Relaxed structures: Cs2InF5

In Cs2InF5, every F atom was replaced by H or Cl. Each began in the structure of Cs2InF5, and the atoms and the lattice relaxed within its symmetry.

Cs2InF5 (P4/mmm), relaxed in vdW-DF2 (VASP):
{"group": "P4/mmm", "cell": {"a": 6.751, "c": 4.361}, "sites": [["Cs", "2e", 0, 0.5, 0.5], ["F", "1b", 0, 0, 0.5], ["F", "4j", 0.2211, 0.2211, 0], ["In", "1a", 0, 0, 0]]}

Cs2InH5 (P4/mmm), relaxed in r2SCAN (VASP):
{"group": "P4/mmm", "cell": {"a": 6.565, "c": 4.12}, "sites": [["Cs", "2e", 0, 0.5, 0.5], ["H", "1b", 0, 0, 0.5], ["H", "4j", 0.2066, 0.2066, 0], ["In", "1a", 0, 0, 0]]}

Cs2InH5 (P4/mmm), relaxed in vdW-DF2 (VASP):
{"group": "P4/mmm", "cell": {"a": 6.697, "c": 4.213}, "sites": [["Cs", "2e", 0, 0.5, 0.5], ["H", "1b", 0, 0, 0.5], ["H", "4j", 0.2072, 0.2072, 0], ["In", "1a", 0, 0, 0]]}

Cs2InCl5 (P4/mmm), relaxed in PBEsol (Quantum ESPRESSO):
{"group": "P4/mmm", "cell": {"a": 7.337, "c": 5.146}, "sites": [["Cl", "1b", 0, 0, 0.5], ["Cl", "4j", 0.2393, 0.2393, 0], ["Cs", "2e", 0, 0.5, 0.5], ["In", "1a", 0, 0, 0]]}

Cs2InCl5 (P4/mmm), relaxed in vdW-DF2 (VASP):
{"group": "P4/mmm", "cell": {"a": 7.48, "c": 5.33}, "sites": [["Cl", "1b", 0, 0, 0.5], ["Cl", "4j", 0.2426, 0.2426, 0], ["Cs", "2e", 0, 0.5, 0.5], ["In", "1a", 0, 0, 0]]}
